Relaxed crystal structures

TiCrIr2 (I4/mmm), relaxed in r2SCAN:
{"group": "I4/mmm", "cell": {"a": 4.014, "c": 7.108}, "sites": [["Ti", "2a", 0, 0, 0], ["Cr", "2b", 0, 0, 0.5], ["Ir", "4d", 0, 0.5, 0.25]]}

HfTiCr2Ge2 (P-62m), relaxed in r2SCAN:
{"group": "P-62m", "cell": {"a": 6.703, "c": 7.273}, "sites": [["Hf", "3f", 0.5872, 0, 0], ["Ti", "3g", 0.591, 0, 0.5], ["Cr", "6i", 0.2478, 0, 0.2557], ["Ge", "4h", "1/3", "2/3", 0.2603], ["Ge", "1a", 0, 0, 0], ["Ge", "1b", 0, 0, 0.5]]}

Ti2CrAl5 (P4/mmm), relaxed in r2SCAN:
{"group": "P4/mmm", "cell": {"a": 3.91, "c": 8.026}, "sites": [["Ti", "1a", 0, 0, 0], ["Ti", "1b", 0, 0, 0.5], ["Cr", "1c", 0.5, 0.5, 0], ["Al", "1d", 0.5, 0.5, 0.5], ["Al", "4i", 0, 0.5, 0.2442]]}

Ti2CrGa5 (P4/mmm), relaxed in r2SCAN:
{"group": "P4/mmm", "cell": {"a": 3.87, "c": 8.023}, "sites": [["Ti", "1a", 0, 0, 0], ["Ti", "1b", 0, 0, 0.5], ["Cr", "1c", 0.5, 0.5, 0], ["Ga", "1d", 0.5, 0.5, 0.5], ["Ga", "4i", 0, 0.5, 0.2408]]}

ZrTi2Cr3Ge3 (Amm2), relaxed in r2SCAN:
{"group": "Amm2", "cell": {"a": 3.646, "b": 11.621, "c": 6.693}, "sites": [["Zr", "2b", 0.5, 0, 0.587], ["Ti", "4e", 0.5, 0.2942, 0.7045], ["Cr", "2a", 0, 0, 0.2487], ["Cr", "4d", 0, 0.1235, 0.8749], ["Ge", "4d", 0, 0.328, -0.0039], ["Ge", "2b", 0.5, 0, 0.0063]]}

HfTi2Cr3Ge3 (Amm2), relaxed in r2SCAN:
{"group": "Amm2", "cell": {"a": 3.621, "b": 11.57, "c": 6.683}, "sites": [["Hf", "2b", 0.5, 0, 0.587], ["Ti", "4e", 0.5, 0.2943, 0.7037], ["Cr", "2a", 0, 0, 0.2474], ["Cr", "4d", 0, 0.1235, 0.8725], ["Ge", "4d", 0, 0.3287, -0.005], ["Ge", "2b", 0.5, 0, 0.004]]}

HfTi2Cr3Ge3 (Amm2), relaxed in PBEsol:
{"group": "Amm2", "cell": {"a": 3.409, "b": 11.567, "c": 6.656}, "sites": [["Hf", "2b", 0.5, 0, 0.588], ["Ti", "4e", 0.5, 0.2973, 0.6963], ["Cr", "2a", 0, 0, 0.2501], ["Cr", "4d", 0, 0.1263, 0.8677], ["Ge", "4d", 0, 0.3278, -0.0087], ["Ge", "2b", 0.5, 0, 0.0011]]}

HfTi2Cr3Ge3 (Pnma), relaxed in r2SCAN:
{"group": "Pnma", "cell": {"a": 6.598, "b": 10.9, "c": 7.876}, "sites": [["Hf", "4c", 0.0399, 0.25, 0.6684], ["Ti", "8d", 0.039, 0.5833, 0.6698], ["Cr", "4c", 0.1303, 0.25, 0.0571], ["Cr", "8d", 0.1282, 0.5844, 0.0587], ["Ge", "4c", 0.7537, 0.25, 0.1429], ["Ge", "8d", 0.7525, 0.5781, 0.1372]]}
